Relaxed point defects in Al2Se3 (Cc)

Each is one defect in a periodic cell, named by the atoms that it adds and removes. Nearby atoms may have rearranged, and its site needn't be the most stable one. Unless it was free, the lattice is the bulk crystal's, which may come from another functional.

One Se vacancy (Al20Se29, charge +2), loosely relaxed in r2SCAN:
49
Lattice="-7.9985 0 -6.3372 5.9103 -10.1704 0.0059 -9.7324 -3.3901 6.3196" pbc="T T T"
Al -4.094 -10.779 -3.313
Al -7.908 -4.065 -3.233
Al -3.972 -3.744 -3.177
Al -2.025 -7.369 -3.125
Se -6.047 -9.579 -2.611
Se -7.833 -6.259 -2.47
Se -3.965 -6.084 -2.485
Se -9.912 -2.888 -2.497
Se -1.989 -2.814 -2.45
Se 1.939 -9.57 -2.444
Se 0.028 -6.181 -2.427
Se -6.039 -2.734 -2.422
Se -13.933 -2.812 -2.239
Se -2.542 -9.466 -2.004
Al -11.357 -9.345 -0.739
Al -4.676 -9.336 -0.588
Al -11.831 -13.267 -0.054
Al -15.814 -6.106 -0.116
Al -9.878 -2.775 -0.073
Al 1.888 -9.74 -0.015
Al -11.9 -6.243 -0.007
Al -0.09 -6.212 0.017
Al -3.949 -5.938 -0.047
Al -5.952 -2.931 0.005
Se -10.246 -7.751 0.548
Se -5.778 -7.422 0.546
Se 1.957 -7.373 0.585
Se -11.909 -3.933 0.644
Se -2.061 -0.822 0.641
Se -0.147 -10.751 0.726
Se -13.939 -7.349 0.716
Se -7.967 -4.077 0.709
Se -0.068 -3.906 0.669
Se -12.076 -11.028 0.808
Se -2.069 -7.27 0.751
Se -15.855 -4.008 0.875
Se -4.015 -3.84 0.868
Se -4.343 -10.937 1.005
Al -5.725 -7.357 3.025
Al -11.743 -4.046 3.057
Al -7.753 -3.885 3.136
Al -0.036 -10.875 3.193
Al -1.854 -7.197 3.223
Se -2.051 -9.587 3.582
Se -7.789 -6.269 3.757
Se -3.901 -6.046 3.86
Se -9.814 -2.823 3.877
Se -5.485 -9.517 4.022
Al -7.562 -10.645 4.484

One Se vacancy (Al20Se29, charge -2), loosely relaxed in r2SCAN:
49
Lattice="-7.9985 0 -6.3372 5.9103 -10.1704 0.0059 -9.7324 -3.3901 6.3196" pbc="T T T"
Al -1.916 -7.436 -3.269
Al -7.993 -4.037 -3.254
Al -4.085 -10.54 -3.13
Al -3.961 -3.882 -3.129
Se 1.983 -9.488 -2.553
Se -3.976 -6.252 -2.543
Se -0.01 -6.232 -2.457
Se -9.936 -2.767 -2.517
Se -6.117 -9.594 -2.365
Se -2.11 -9.575 -2.367
Se -8.022 -6.17 -2.371
Se -6.038 -2.826 -2.447
Se -2.074 -2.816 -2.312
Al -9.365 -9.542 -0.299
Al 1.976 -9.477 -0.14
Al -4.106 -6.255 -0.095
Al 0.011 -6.334 -0.074
Al -15.76 -6.144 -0.079
Al -10.037 -2.693 -0.075
Al -11.74 -13.083 0.03
Al -11.761 -6.44 -0.016
Al -5.94 -2.952 -0.017
Al -6.844 -9.941 0.33
Se -11.474 -10.764 0.633
Se 0.004 -10.764 0.563
Se 3.889 -10.694 0.748
Se -6.059 -7.454 0.734
Se -2.077 -7.347 0.682
Se -11.88 -4.094 0.667
Se -0.024 -3.97 0.651
Se -8.043 -3.875 0.744
Se -4.584 -10.803 0.806
Se -9.868 -7.463 0.766
Se -13.858 -7.409 0.768
Se -4.105 -4.097 0.8
Se -15.776 -4.022 0.828
Se 1.81 -7.422 0.91
Al -7.485 -10.475 2.875
Al 0.027 -10.714 3.005
Al -5.832 -7.454 3.126
Al -1.919 -7.218 3.11
Al -11.794 -4.068 3.103
Al -7.805 -3.799 3.185
Se -2.025 -9.565 3.632
Se -7.808 -6.152 3.833
Se -3.958 -12.974 3.925
Se -3.934 -6.124 3.9
Se -5.948 -2.667 3.983
Se -5.919 -9.425 4.31

One Se vacancy (Al20Se29, charge +1, atomic moments summing to 0.4 μB), loosely relaxed in r2SCAN:
49
Lattice="-7.9985 0 -6.3372 5.9103 -10.1704 0.0059 -9.7324 -3.3901 6.3196" pbc="T T T"
Al -4.103 -10.771 -3.308
Al -7.907 -4.076 -3.25
Al -3.981 -3.746 -3.165
Al -2.14 -7.366 -3.115
Se -6.048 -9.582 -2.602
Se 1.904 -9.641 -2.488
Se -7.84 -6.261 -2.479
Se -0.135 -6.196 -2.455
Se -4.087 -6.088 -2.483
Se -9.903 -2.881 -2.492
Se -1.996 -2.831 -2.422
Se -6.055 -2.728 -2.426
Se -2.578 -9.464 -1.975
Al -11.278 -9.191 -0.653
Al -4.7 -9.357 -0.561
Al 1.891 -9.723 -0.081
Al -15.785 -6.127 -0.12
Al -9.882 -2.777 -0.058
Al -11.822 -13.23 -0.037
Al -11.819 -6.278 -0.003
Al -0.115 -6.241 -0.046
Al -3.983 -5.958 -0.048
Al -5.949 -2.921 0
Se 1.954 -7.365 0.43
Se -10.074 -7.64 0.644
Se -5.789 -7.449 0.581
Se -11.892 -3.962 0.649
Se -2.056 -0.787 0.644
Se -0.127 -10.749 0.709
Se -13.891 -7.344 0.735
Se -7.962 -4.067 0.714
Se -0.043 -3.932 0.654
Se -12.007 -10.997 0.82
Se -2.089 -7.271 0.754
Se -15.852 -4.023 0.861
Se -4.019 -3.853 0.856
Se -4.368 -10.95 1.041
Al -5.7 -7.425 3.07
Al -11.755 -4.065 3.069
Al -7.751 -3.895 3.15
Al -0.03 -10.863 3.174
Al -1.858 -7.214 3.218
Se -1.998 -9.585 3.641
Se -7.765 -6.278 3.761
Se -3.884 -6.042 3.865
Se -9.816 -2.839 3.885
Se -5.92 -2.81 4.077
Al -7.603 -10.615 4.236
Se -5.478 -9.493 4.159

One Se vacancy (Al20Se29, charge -1, atomic moments summing to 0.4 μB), relaxed in r2SCAN:
49
Lattice="-7.9985 0 -6.3372 5.9103 -10.1704 0.0059 -9.7324 -3.3901 6.3196" pbc="T T T"
Al -1.948 -7.441 -3.256
Al -7.993 -4.031 -3.255
Al -3.971 -3.882 -3.161
Al -4.055 -10.553 -3.128
Se 1.939 -9.529 -2.569
Se -3.982 -6.247 -2.543
Se -9.949 -2.759 -2.507
Se -6.039 -2.819 -2.458
Se -6.117 -9.557 -2.401
Se -8.016 -6.16 -2.363
Se -0.05 -6.206 -2.448
Se -2.11 -9.574 -2.336
Se -2.098 -2.813 -2.313
Al -9.364 -9.541 -0.153
Al 1.966 -9.476 -0.134
Al -15.759 -6.153 -0.088
Al -4.055 -6.214 -0.098
Al -10.049 -2.701 -0.073
Al -11.735 -13.1 0.023
Al -11.756 -6.461 -0.015
Al 0.016 -6.332 -0.04
Al -5.927 -2.949 -0.03
Al -6.666 -9.824 0.09
Se -11.463 -10.767 0.643
Se -0.004 -10.757 0.579
Se -0.036 -3.966 0.646
Se -13.858 -7.447 0.732
Se -6.041 -7.397 0.68
Se -2.066 -7.371 0.702
Se -11.883 -4.114 0.655
Se 3.887 -10.687 0.758
Se -9.838 -7.434 0.809
Se -4.092 -4.072 0.823
Se -15.776 -4.033 0.828
Se -8.042 -3.842 0.751
Se -4.649 -10.837 0.908
Se 1.862 -7.398 0.869
Al -7.634 -10.545 2.939
Al 0.02 -10.753 3.013
Al -5.86 -7.423 3.083
Al -1.897 -7.237 3.133
Al -11.791 -4.077 3.085
Al -7.808 -3.792 3.192
Se -1.966 -9.579 3.754
Se -7.823 -6.155 3.82
Se -3.969 -12.97 3.926
Se -3.933 -6.169 3.9
Se -5.94 -2.684 4.013
Se -5.946 -9.466 4.154

One Al vacancy (Al19Se30, charge -3), loosely relaxed in r2SCAN:
49
Lattice="-7.9985 0 -6.3372 5.9103 -10.1704 0.0059 -9.7324 -3.3901 6.3196" pbc="T T T"
Al -2.003 -9.508 -4.995
Al -7.963 -4.044 -3.234
Al -4.074 -10.768 -3.129
Al -4.029 -3.953 -3.114
Se -2.138 -9.666 -2.632
Se 1.933 -9.576 -2.484
Se -4.057 -6.215 -2.513
Se -10.027 -2.96 -2.498
Se -6.069 -2.73 -2.474
Se -6.091 -9.619 -2.436
Se -7.987 -6.197 -2.389
Se -0.132 -6.238 -2.427
Se -2.122 -2.816 -2.416
Al -4.001 -6.047 -0.204
Al 2.027 -9.494 -0.063
Al 0.076 -6.327 -0.116
Al -15.825 -6.065 -0.052
Al -9.927 -2.79 -0.068
Al -5.953 -9.702 0.003
Al -10.007 -9.605 -0.037
Al -11.839 -6.363 -0.005
Al -5.921 -2.891 -0.047
Se -11.96 -10.687 0.56
Se -3.979 -10.748 0.642
Se -0.031 -10.701 0.61
Se -11.919 -3.996 0.613
Se -13.915 -7.364 0.717
Se -9.9 -7.383 0.715
Se -5.938 -7.346 0.654
Se -2.055 -7.27 0.696
Se -7.955 -3.987 0.671
Se -0.037 -3.959 0.68
Se -15.692 -3.898 0.68
Se -7.981 -10.733 0.768
Se -4.062 -3.957 0.823
Se -2.011 -0.612 0.766
Se 1.903 -7.384 0.876
Al -0.025 -10.813 3.051
Al -5.899 -7.456 3.083
Al -1.896 -7.228 3.116
Al -11.733 -4.044 3.068
Al -7.925 -3.821 3.143
Al -7.839 -10.556 3.251
Se -1.945 -9.567 3.797
Se -7.842 -6.196 3.828
Se -9.901 -2.818 3.814
Se -5.798 -9.617 3.875
Se -3.968 -6.21 3.882
Se -5.949 -2.797 3.872

One interstitial Se atom (Al20Se31, charge -2), relaxed in r2SCAN:
51
Lattice="-7.9985 0 -6.3372 5.9103 -10.1704 0.0059 -9.7324 -3.3901 6.3196" pbc="T T T"
Al -3.647 -4.052 -3.38
Al -7.966 -3.907 -3.365
Al -2.054 -7.483 -3.159
Se -7.777 -6.245 -3.234
Al -4.048 -10.639 -3.108
Al -9.944 -7.279 -2.902
Se 1.846 -9.542 -2.552
Se -4.044 -6.289 -2.454
Se -9.988 -2.859 -2.485
Se -5.963 -2.941 -2.52
Se -6.132 -9.619 -2.394
Se -2.112 -9.671 -2.333
Se -0.182 -6.415 -2.045
Se -2.579 -2.525 -1.923
Se -9.37 -6.918 -0.513
Al 1.937 -9.562 -0.113
Al -5.865 -2.932 -0.123
Al -11.841 -13.114 0.036
Al -3.93 -6.163 -0.035
Al -9.948 -2.751 -0.05
Al -6.03 -9.695 0.058
Al -10.041 -9.168 0.123
Al -11.696 -6.447 0.058
Se -14.013 -7.31 0.589
Se -5.976 -7.329 0.621
Al 0.034 -6.366 0.562
Se -0.175 -3.867 0.551
Se -11.871 -10.813 0.719
Se -0.038 -10.763 0.655
Se 2.158 -7.416 0.653
Se -11.852 -4.06 0.706
Se -7.957 -3.881 0.717
Se -4.13 -10.785 0.825
Se -15.832 -3.985 0.758
Se -2.07 -0.628 0.8
Se -8.144 -10.548 0.851
Se -2.135 -7.465 0.866
Se -4.114 -4.055 0.915
Se -11.079 -7.8 1.964
Al -5.94 -7.38 3.05
Al -0.082 -10.844 3.125
Al -11.85 -4.049 3.125
Al -7.849 -3.834 3.161
Al -7.881 -10.551 3.299
Se -7.975 -6.194 3.72
Se -4.005 -12.975 3.922
Se -2.045 -9.698 3.886
Se -5.899 -9.524 3.914
Se -4.073 -6.165 3.915
Se -5.941 -2.818 3.99
Al -7.918 -6.101 6.174

One interstitial Se atom (Al20Se31, charge -1, atomic moments summing to 0.6 μB), loosely relaxed in r2SCAN:
51
Lattice="-7.9985 0 -6.3372 5.9103 -10.1704 0.0059 -9.7324 -3.3901 6.3196" pbc="T T T"
Al -3.723 -4.011 -3.373
Al -7.956 -3.932 -3.311
Al -2.045 -7.503 -3.159
Al -4.044 -10.652 -3.121
Se -7.84 -6.279 -3.09
Se 1.84 -9.564 -2.514
Se -4.021 -6.27 -2.479
Se -9.974 -2.865 -2.475
Se -5.941 -2.938 -2.496
Se -6.122 -9.623 -2.401
Se -2.106 -9.682 -2.341
Se -0.191 -6.373 -2.083
Se -2.404 -2.605 -2.014
Se -9.401 -6.931 -0.498
Al 1.925 -9.54 -0.075
Al -5.863 -2.935 -0.079
Al -11.842 -13.103 0.028
Al -11.777 -6.362 0.015
Al -3.946 -6.145 -0.048
Al -9.928 -2.726 -0.042
Al -6.003 -9.699 0.05
Al -10.004 -9.264 0.068
Al -0.009 -6.384 0.534
Se -14.003 -7.321 0.584
Se -5.983 -7.326 0.612
Se -0.159 -3.912 0.61
Se -11.876 -10.793 0.72
Se -0.049 -10.757 0.667
Se 2.113 -7.389 0.716
Se -11.869 -4.001 0.699
Se -7.956 -3.898 0.72
Se -4.096 -10.76 0.832
Se -8.109 -10.59 0.842
Se -15.852 -3.995 0.775
Se -2.077 -0.624 0.776
Se -2.156 -7.479 0.855
Se -4.063 -4.03 0.896
Se -10.952 -7.697 1.884
Al -5.977 -7.393 3.046
Al -0.067 -10.859 3.128
Al -11.833 -4.019 3.122
Al -7.848 -3.834 3.168
Al -7.884 -10.565 3.294
Al -2.033 -7.316 3.396
Se -7.994 -6.195 3.737
Se -3.995 -12.949 3.918
Se -2.059 -9.724 3.883
Se -5.913 -9.53 3.928
Se -4.108 -6.143 3.884
Se -5.931 -2.832 3.992
Al -7.923 -6.105 6.181

One interstitial Al atom (Al21Se30, charge +3), loosely relaxed in r2SCAN:
51
Lattice="-7.9985 0 -6.3372 5.9103 -10.1704 0.0059 -9.7324 -3.3901 6.3196" pbc="T T T"
Al -3.999 -10.623 -3.161
Al -2.056 -7.463 -3.203
Al -7.96 -3.943 -3.202
Al -3.933 -3.856 -3.104
Se -1.993 -9.667 -2.498
Se 1.888 -9.628 -2.491
Se -7.932 -6.271 -2.482
Se -4.049 -6.231 -2.496
Se -9.988 -2.844 -2.533
Se -6.06 -9.551 -2.444
Se -0.136 -6.183 -2.427
Se -6.008 -2.771 -2.448
Se -1.978 -2.84 -2.39
Al -9.878 -9.606 -0.077
Al 1.862 -9.515 -0.06
Al -8.047 -6.168 -0.098
Al -3.942 -6.05 -0.102
Al -9.926 -2.702 -0.123
Al -12.012 -12.987 0.037
Al -5.946 -9.826 -0.048
Al -0.018 -6.354 -0.01
Al -15.849 -6.27 -0.002
Al -11.903 -6.198 0.016
Al -5.899 -2.901 -0.002
Se -15.829 -3.92 0.509
Se -0.132 -10.729 0.662
Se -11.928 -10.631 0.689
Se -5.992 -7.352 0.698
Se -2.102 -7.414 0.724
Se -0.12 -3.994 0.726
Se -11.884 -3.9 0.697
Se -2.134 -0.621 0.742
Se -7.99 -10.811 0.758
Se -3.987 -10.728 0.77
Se -13.85 -7.401 0.766
Se -9.918 -7.351 0.844
Se 1.877 -7.365 0.826
Se -7.994 -3.935 0.784
Se -3.985 -3.94 0.78
Al 0.036 -10.856 3.088
Al -2.007 -7.339 3.142
Al -7.801 -10.656 3.222
Al -5.929 -7.429 3.249
Al -11.735 -4.044 3.151
Se -5.694 -2.866 3.825
Se -3.931 -12.874 3.947
Se -1.964 -9.65 3.852
Se -5.844 -9.619 3.931
Se -7.9 -6.225 3.914
Se -3.95 -6.149 3.913
Al -7.724 -3.819 4.35

Se in place of one Al atom (Al19Se31, charge +1), relaxed in r2SCAN:
50
Lattice="-7.9985 0 -6.3372 5.9103 -10.1704 0.0059 -9.7324 -3.3901 6.3196" pbc="T T T"
Al -2.046 -7.407 -3.174
Al -7.959 -4.066 -3.224
Al -4.024 -10.662 -3.147
Al -3.963 -3.817 -3.127
Se 1.878 -9.598 -2.508
Se -4.032 -6.18 -2.493
Se -9.948 -2.852 -2.514
Se -6.043 -2.766 -2.461
Se -6.05 -9.599 -2.397
Se -2.104 -9.594 -2.391
Se -7.969 -6.217 -2.377
Se -0.117 -6.175 -2.376
Se -2.043 -2.755 -2.369
Al 1.884 -9.567 -0.062
Al -9.796 -9.441 -0.062
Al -15.841 -6.188 -0.125
Al -3.972 -6.109 -0.061
Al -9.89 -2.793 -0.095
Se -11.901 -13.122 -0.044
Al -5.876 -9.739 0.04
Al 0.04 -6.369 0.047
Al -11.83 -6.314 -0.044
Al -5.923 -2.933 -0.024
Se -11.931 -3.958 0.579
Se -0.111 -10.758 0.675
Se -11.825 -10.527 0.725
Se -5.941 -7.378 0.662
Se -2.055 -7.383 0.735
Se -13.897 -7.321 0.74
Se -7.956 -4.072 0.652
Se -0.058 -3.987 0.676
Se -7.947 -10.766 0.765
Se -3.97 -10.832 0.847
Se 1.94 -7.438 0.844
Se -9.933 -7.318 0.842
Se -15.887 -3.952 0.798
Se -4.023 -3.964 0.811
Se -2.244 -0.864 0.77
Al -11.805 -4.033 3.002
Al 0.014 -10.836 3.117
Al -5.883 -7.439 3.09
Al -7.813 -3.841 3.061
Al -7.802 -10.616 3.208
Al -1.895 -7.23 3.164
Se -3.963 -12.817 3.577
Se -7.879 -6.189 3.804
Se -1.937 -9.577 3.861
Se -3.96 -6.173 3.873
Se -5.9 -9.561 4.011
Se -5.953 -2.815 3.977

Al in place of one Se atom (Al21Se29, charge +1), loosely relaxed in r2SCAN:
50
Lattice="-7.9985 0 -6.3372 5.9103 -10.1704 0.0059 -9.7324 -3.3901 6.3196" pbc="T T T"
Al -1.573 -10.033 -3.201
Al -1.806 -7.427 -3.246
Al -8.033 -4.154 -3.175
Al -3.992 -3.904 -3.098
Al -3.935 -10.98 -2.98
Se -5.953 -9.661 -2.467
Se 1.755 -9.543 -2.467
Se -3.931 -6.294 -2.49
Se -10.136 -3.16 -2.486
Se -7.907 -6.315 -2.388
Se -0.043 -5.972 -2.424
Se -6.129 -2.807 -2.4
Se -2.126 -2.786 -2.307
Al -12.007 -12.895 -0.088
Al -9.861 -9.443 -0.099
Al -3.986 -6.121 -0.067
Al -9.956 -2.814 -0.084
Al -5.891 -9.701 -0.021
Al 1.886 -9.469 -0.01
Al -11.842 -6.31 0.022
Al 0.026 -6.253 0.007
Al -15.869 -6.07 0.052
Al -5.964 -2.931 0.058
Se -3.84 -10.723 0.46
Se -11.893 -10.57 0.62
Se -7.955 -10.73 0.738
Se -0.087 -10.734 0.673
Se -5.959 -7.351 0.68
Se -2.033 -7.342 0.71
Se -8.014 -4.032 0.746
Se -11.968 -3.942 0.686
Se -0.109 -3.901 0.734
Se 3.815 -10.693 0.764
Se -13.938 -7.311 0.781
Se -9.915 -7.312 0.818
Se 1.92 -7.31 0.808
Se -4.033 -3.966 0.784
Se -16.02 -3.793 0.927
Al 0.047 -10.832 3.112
Al -5.881 -7.434 3.125
Al -11.904 -4.055 3.111
Al -7.801 -10.551 3.185
Al -1.875 -7.262 3.166
Al -7.869 -3.824 3.165
Se -4.047 -12.918 3.832
Se -1.925 -9.607 3.814
Se -5.806 -9.62 3.886
Se -3.943 -6.218 3.919
Se -7.845 -6.146 3.954
Se -5.966 -2.807 3.998

Al in place of one Se atom (Al21Se29, charge +3), relaxed in r2SCAN:
50
Lattice="-7.9985 0 -6.3372 5.9103 -10.1704 0.0059 -9.7324 -3.3901 6.3196" pbc="T T T"
Al -1.999 -7.412 -3.155
Al -7.953 -4.022 -3.227
Al -3.945 -10.618 -3.13
Al -3.965 -3.831 -3.132
Se -6.041 -9.518 -2.487
Se -7.899 -6.227 -2.511
Se -4.014 -6.196 -2.515
Se -9.96 -2.814 -2.519
Se -6.031 -2.752 -2.452
Se -2.023 -9.591 -2.357
Se 1.839 -9.564 -2.443
Se -0.109 -6.056 -2.382
Se -2.007 -2.781 -2.444
Al -8.19 -12.296 -0.083
Al -9.817 -9.606 -0.14
Al -5.859 -9.618 -0.071
Al -15.713 -6.082 -0.073
Al -4.054 -6.108 -0.086
Al -9.909 -2.695 -0.115
Al -11.899 -12.98 0.007
Al 1.878 -9.636 -0.027
Al -11.783 -6.42 -0.009
Al -5.946 -2.946 -0.038
Al -0.174 -6.146 0.052
Se 1.911 -7.288 0.541
Se -11.835 -10.677 0.701
Se -0.14 -10.74 0.651
Se -13.87 -7.387 0.73
Se -6.074 -7.317 0.651
Se -2.123 -7.349 0.743
Se -8.024 -3.984 0.729
Se -11.961 -3.88 0.651
Se -0.041 -3.785 0.688
Se -4.074 -10.745 0.809
Se -9.809 -7.435 0.765
Se -4.077 -3.976 0.839
Se -15.771 -3.807 0.799
Se -2.044 -0.603 0.756
Al 0.017 -10.719 3.048
Al -5.883 -7.416 3.101
Al -11.827 -3.984 3.146
Al -1.904 -7.198 3.178
Al -7.891 -3.871 3.151
Se -5.751 -9.644 3.707
Se -1.98 -9.609 3.778
Se -3.956 -12.893 3.908
Se -7.859 -6.188 3.858
Se -3.953 -6.148 3.918
Se -5.842 -2.792 3.891
Al -7.736 -10.567 4.388

Al in place of one Se atom (Al21Se29, charge +5), loosely relaxed in r2SCAN:
50
Lattice="-7.9985 0 -6.3372 5.9103 -10.1704 0.0059 -9.7324 -3.3901 6.3196" pbc="T T T"
Al -3.892 -10.681 -3.117
Al -7.772 -4.05 -3.099
Se -1.81 -9.71 -2.729
Se 1.853 -9.659 -2.572
Se -7.83 -6.313 -2.471
Se -9.807 -2.875 -2.497
Se -5.944 -9.596 -2.431
Se -3.941 -6.148 -2.416
Se -0.056 -6.121 -2.326
Se -5.827 -2.747 -2.343
Se -1.659 -2.603 -2.273
Al -2.007 -7.537 -2.158
Al -3.698 -3.777 -1.769
Al -0.478 -0.904 -0.657
Al -9.27 -9.044 -0.261
Al -11.733 -6.266 -0.155
Al -15.717 -6.145 -0.153
Al 1.88 -9.632 -0.146
Al -9.856 -2.771 -0.078
Al -5.814 -9.831 -0.029
Al -4.107 -6.2 -0.003
Al 0.003 -6.202 0.11
Al -6.049 -2.799 0.095
Se -16.194 -4.019 0.497
Se -11.96 -3.93 0.502
Se -2.042 -7.409 0.624
Se -7.964 -10.808 0.679
Se -0.191 -10.592 0.67
Se -6.014 -7.455 0.671
Se -7.971 -4.083 0.716
Se -3.945 -3.912 0.66
Se -3.917 -10.789 0.84
Se -13.791 -7.309 0.776
Se 0.063 -3.943 0.78
Se -2.315 -0.737 0.825
Se 1.971 -7.399 0.907
Se -10.064 -7.374 1.03
Al -11.74 -3.934 2.888
Al 0.124 -10.863 3.075
Al -7.901 -10.733 3.108
Al -5.795 -7.365 3.061
Al -1.79 -7.29 3.128
Al -7.799 -3.845 3.152
Se -3.975 -12.914 3.838
Se -5.766 -9.704 3.827
Se -7.792 -6.288 3.771
Se -3.829 -6.159 3.764
Se -5.777 -2.889 3.791
Se -1.871 -9.604 3.869
Al -6.367 -9.314 6.039

Al in place of one Se atom (Al21Se29, charge -1), loosely relaxed in r2SCAN:
50
Lattice="-7.9985 0 -6.3372 5.9103 -10.1704 0.0059 -9.7324 -3.3901 6.3196" pbc="T T T"
Al -2.107 -7.407 -3.299
Al -7.958 -4.056 -3.255
Al -3.962 -10.631 -3.157
Al -3.967 -3.843 -3.134
Se -5.942 -9.435 -2.548
Se -0.108 -6.287 -2.529
Se -4.077 -6.182 -2.494
Se -9.907 -2.822 -2.478
Se 1.921 -9.788 -2.387
Se -2.04 -9.557 -2.433
Se -1.974 -2.922 -2.397
Se -6.038 -2.8 -2.404
Se -8.055 -6.161 -2.318
Se -13.908 -2.51 -2.049
Al -10.013 -9.641 -0.23
Al -5.938 -9.92 -0.087
Al 0.005 -6.325 -0.122
Al -15.789 -6.053 -0.057
Al -4.056 -6.133 -0.058
Al 1.963 -9.541 -0.001
Al -11.788 -6.348 -0.018
Al -5.893 -2.918 0.036
Al -9.809 -2.711 -0.023
Al -11.891 -13.025 0.068
Al -8.117 -11.167 0.321
Se -12.155 -10.687 0.607
Se -5.969 -7.452 0.64
Se -0.006 -3.948 0.649
Se -0.031 -10.75 0.705
Se -3.84 -10.698 0.661
Se -9.934 -7.48 0.722
Se -13.887 -7.314 0.742
Se -2.068 -7.289 0.684
Se -11.783 -3.976 0.708
Se -2.045 -0.684 0.743
Se 1.822 -7.385 0.846
Se -15.832 -3.883 0.817
Se -7.902 -3.964 0.872
Se -4.032 -3.993 0.867
Al -7.881 -10.945 2.867
Al -5.925 -7.546 3.049
Al 0.043 -10.606 3.138
Al -1.947 -7.172 3.119
Al -11.737 -4.127 3.157
Al -7.747 -3.743 3.329
Se -2.064 -9.517 3.62
Se -3.954 -12.943 3.945
Se -6.098 -9.683 3.886
Se -4.039 -6.212 3.884
Se -7.799 -6.115 3.858

Al in place of one Se atom (Al21Se29, charge -3), loosely relaxed in r2SCAN:
50
Lattice="-7.9985 0 -6.3372 5.9103 -10.1704 0.0059 -9.7324 -3.3901 6.3196" pbc="T T T"
Al -2.059 -7.519 -3.847
Al -7.942 -4.056 -3.252
Al -3.945 -10.612 -3.21
Al -3.994 -3.922 -3.116
Se 1.954 -9.624 -2.477
Se -9.904 -2.829 -2.517
Se -6.039 -9.647 -2.418
Se -2.154 -9.455 -2.364
Se -0.116 -6.276 -2.413
Se -7.937 -6.193 -2.382
Se -3.972 -6.208 -2.447
Se -6.032 -2.769 -2.448
Se -2.065 -2.841 -2.41
Al -3.97 -6.093 -0.078
Al -15.811 -5.999 -0.06
Al -9.885 -2.762 -0.083
Al -5.941 -9.775 0.027
Al 2.04 -9.601 -0.038
Al -11.737 -6.406 0.048
Al 0.043 -6.36 -0.044
Al -5.899 -2.905 -0.01
Al -11.8 -12.566 0.164
Al -10.441 -9.766 0.207
Al -12.892 -10.277 0.265
Se -0.034 -10.719 0.631
Se -11.863 -4.008 0.617
Se -7.991 -10.756 0.74
Se -9.81 -7.436 0.69
Se -5.908 -7.387 0.687
Se -13.904 -7.324 0.737
Se -7.94 -4.003 0.692
Se 0.016 -3.994 0.66
Se -2.006 -0.693 0.728
Se -3.975 -10.782 0.761
Se 1.934 -7.426 0.846
Se -2.039 -7.319 0.769
Se -4.024 -3.959 0.84
Se -15.883 -3.881 0.774
Al -0.017 -10.8 3.092
Al -7.831 -10.65 3.123
Al -5.849 -7.456 3.107
Al -11.731 -4.076 3.058
Al -7.824 -3.864 3.147
Al -1.847 -7.311 3.213
Se -1.913 -9.604 3.837
Se -7.815 -6.226 3.834
Se -9.845 -2.875 3.85
Se -5.854 -9.644 3.894
Se -3.922 -6.235 3.929
Se -5.9 -2.811 3.895

Al in place of one Se atom (Al21Se29, charge +2, atomic moments summing to 0.4 μB), relaxed in r2SCAN:
50
Lattice="-7.9985 0 -6.3372 5.9103 -10.1704 0.0059 -9.7324 -3.3901 6.3196" pbc="T T T"
Al -2.104 -7.389 -3.222
Al -7.951 -4.02 -3.226
Al -3.973 -3.833 -3.115
Al -4.019 -10.613 -2.946
Se -7.896 -6.244 -2.563
Se -4.097 -6.193 -2.525
Se -0.17 -6.07 -2.455
Se -9.945 -2.863 -2.484
Se 1.87 -9.677 -2.438
Se -1.997 -9.563 -2.444
Se -6.031 -2.754 -2.424
Se -2.028 -2.838 -2.337
Se -6.094 -9.583 -2.233
Al -9.968 -9.659 -0.227
Al -8.285 -11.824 -0.096
Al -4.08 -6.125 -0.091
Al -9.824 -2.763 -0.06
Al 1.94 -9.641 -0.017
Al -11.704 -6.405 0.024
Al -0.168 -6.08 -0.011
Al -15.656 -5.963 -0.039
Al -5.891 -2.926 0.001
Al -11.908 -12.969 0.097
Al -6.02 -9.952 0.434
Se 1.94 -7.232 0.389
Se -3.812 -10.724 0.566
Se -12.047 -10.633 0.644
Se -6.02 -7.403 0.616
Se -0.088 -10.71 0.663
Se -9.781 -7.514 0.714
Se -13.84 -7.317 0.744
Se -2.09 -7.305 0.692
Se -11.793 -4.001 0.705
Se 0.02 -3.73 0.687
Se -7.916 -4.019 0.785
Se -15.69 -3.666 0.78
Se 3.862 -10.761 0.881
Se -4.04 -4 0.862
Al -5.903 -7.388 3.013
Al 0.026 -10.641 3.072
Al -1.914 -7.201 3.131
Se -5.984 -9.767 3.182
Al -11.748 -4.074 3.153
Al -7.833 -3.82 3.206
Se -2.064 -9.581 3.666
Se -7.825 -6.156 3.894
Se -3.974 -6.219 3.932
Se -3.951 -12.931 3.967
Se -5.846 -2.682 3.988
Al -7.848 -10.67 4.26

Al in place of one Se atom (Al21Se29, charge +6, atomic moments summing to 0.6 μB), loosely relaxed in r2SCAN:
50
Lattice="-7.9985 0 -6.3372 5.9103 -10.1704 0.0059 -9.7324 -3.3901 6.3196" pbc="T T T"
Al -3.914 -10.716 -3.115
Al -7.788 -4.075 -3.084
Se -1.785 -9.758 -2.824
Se 1.84 -9.646 -2.552
Se -7.82 -6.338 -2.485
Se -9.828 -2.899 -2.498
Se -5.951 -9.61 -2.423
Se -3.932 -6.18 -2.416
Se -5.825 -2.764 -2.374
Se -0.052 -6.113 -2.349
Se -1.663 -2.619 -2.297
Al -1.977 -7.558 -2.188
Al -3.698 -3.805 -1.771
Al -0.543 -0.928 -0.706
Al -9.266 -9.037 -0.248
Al -11.698 -6.254 -0.159
Al 1.878 -9.619 -0.126
Al -15.689 -6.148 -0.104
Al -9.858 -2.751 -0.08
Al -5.801 -9.809 -0.011
Al -4.105 -6.22 0
Al -6.049 -2.799 0.046
Al 0.012 -6.165 0.085
Se -16.171 -3.904 0.427
Se -11.953 -3.92 0.505
Se -2.016 -7.405 0.599
Se -7.944 -10.793 0.693
Se -0.175 -10.624 0.714
Se -6.028 -7.439 0.689
Se -7.967 -4.09 0.684
Se -3.963 -3.926 0.66
Se -3.87 -10.756 0.8
Se -13.761 -7.298 0.792
Se 0.063 -3.889 0.79
Se -2.323 -0.76 0.828
Se 1.964 -7.377 0.911
Se -10.037 -7.355 1.041
Al -11.776 -3.938 2.887
Al 0.104 -10.872 3.122
Al -7.876 -10.718 3.12
Al -5.786 -7.352 3.079
Al -1.788 -7.309 3.12
Al -7.852 -3.869 3.091
Se -3.994 -12.922 3.825
Se -5.743 -9.691 3.835
Se -7.798 -6.27 3.818
Se -3.814 -6.15 3.76
Se -1.888 -9.614 3.887
Se -5.905 -2.902 3.957
Al -6.335 -9.318 6.054
